Relaxed crystal structures

Rb2Pd3S4 (Fmmm), relaxed in HSEsol:
{"group": "Fmmm", "cell": {"a": 6.217, "b": 10.488, "c": 13.421}, "sites": [["Rb", "8i", 0, 0, 0.1595], ["Pd", "4b", 0, 0, 0.5], ["Pd", "8e", 0.25, 0.25, 0], ["S", "16m", 0, 0.3318, 0.1125]]}

Rb2Pt3S4 (Fmmm), relaxed in HSEsol:
{"group": "Fmmm", "cell": {"a": 6.354, "b": 10.794, "c": 12.999}, "sites": [["Rb", "8i", 0, 0, 0.1533], ["Pt", "4b", 0, 0, 0.5], ["Pt", "8e", 0.25, 0.25, 0], ["S", "16m", 0, 0.3322, 0.1127]]}

RbPt2S2 (P-6m2), relaxed in HSEsol:
{"group": "P-6m2", "cell": {"a": 6.276, "c": 7.325}, "sites": [["Rb", "2g", 0, 0, 0.2615], ["Pt", "3j", 0.5018, 0.4982, 0], ["Pt", "1d", "1/3", "2/3", 0.5], ["S", "2h", "1/3", "2/3", 0.1977], ["S", "2i", "2/3", "1/3", 0.2017]]}

RbPd2S2 (P-6m2), relaxed in HSEsol:
{"group": "P-6m2", "cell": {"a": 6.114, "c": 7.55}, "sites": [["Rb", "2g", 0, 0, 0.2672], ["Pd", "3j", 0.5007, 0.4993, 0], ["Pd", "1d", "1/3", "2/3", 0.5], ["S", "2h", "1/3", "2/3", 0.2018], ["S", "2i", "2/3", "1/3", 0.1995]]}

Rb2Pd3S4 (P6222), relaxed in HSEsol:
{"group": "P6_222", "cell": {"a": 6.135, "c": 20.094}, "sites": [["Rb", "6f", 0.5, 0, 0.1061], ["Pd", "3a", 0, 0, 0], ["Pd", "6f", 0.5, 0, 0.334], ["S", "12k", 0.8295, 0.6662, 0.0752]]}

RbKS (Pnma), relaxed in HSEsol:
{"group": "Pnma", "cell": {"a": 8.158, "b": 4.93, "c": 9.371}, "sites": [["Rb", "4c", 0.0226, 0.25, 0.677], ["K", "4c", 0.1466, 0.25, 0.0746], ["S", "4c", 0.7625, 0.25, 0.1104]]}

CsRbS (P63/mmc), relaxed in HSEsol:
{"group": "P6_3/mmc", "cell": {"a": 5.66, "c": 7.471}, "sites": [["Rb", "2a", 0, 0, 0], ["Cs", "2d", "1/3", "2/3", 0.75], ["S", "2c", "1/3", "2/3", 0.25]]}

RbTaS3 (P63/mmc), relaxed in HSEsol:
{"group": "P6_3/mmc", "cell": {"a": 7.028, "c": 5.928}, "sites": [["Rb", "2d", "1/3", "2/3", 0.75], ["Ta", "2a", 0, 0, 0], ["S", "6h", 0.1589, 0.3178, 0.25]]}

RbTaS3 (P63mc), relaxed in HSEsol:
{"group": "P6_3mc", "cell": {"a": 7.084, "c": 5.959}, "sites": [["Rb", "2b", "1/3", "2/3", 0.75], ["Ta", "2a", 0, 0, 0.0494], ["S", "6c", 0.1591, 0.8409, 0.2538]]}

RbTlS (P63/mmc), relaxed in HSEsol:
{"group": "P6_3/mmc", "cell": {"a": 5.303, "c": 7.15}, "sites": [["Rb", "2a", 0, 0, 0], ["Tl", "2d", "1/3", "2/3", 0.75], ["S", "2c", "1/3", "2/3", 0.25]]}

RbNbS3 (P63mc), relaxed in HSEsol:
{"group": "P6_3mc", "cell": {"a": 7.075, "c": 5.966}, "sites": [["Rb", "2b", "1/3", "2/3", 0.75], ["Nb", "2a", 0, 0, 0.0582], ["S", "6c", 0.16, 0.84, 0.2538]]}

Rb2PtS2 (Immm), relaxed in HSEsol:
{"group": "Immm", "cell": {"a": 9.766, "b": 7.229, "c": 3.613}, "sites": [["Rb", "4f", 0.1908, 0.5, 0], ["Pt", "2a", 0, 0, 0], ["S", "4h", 0, 0.2085, 0.5]]}
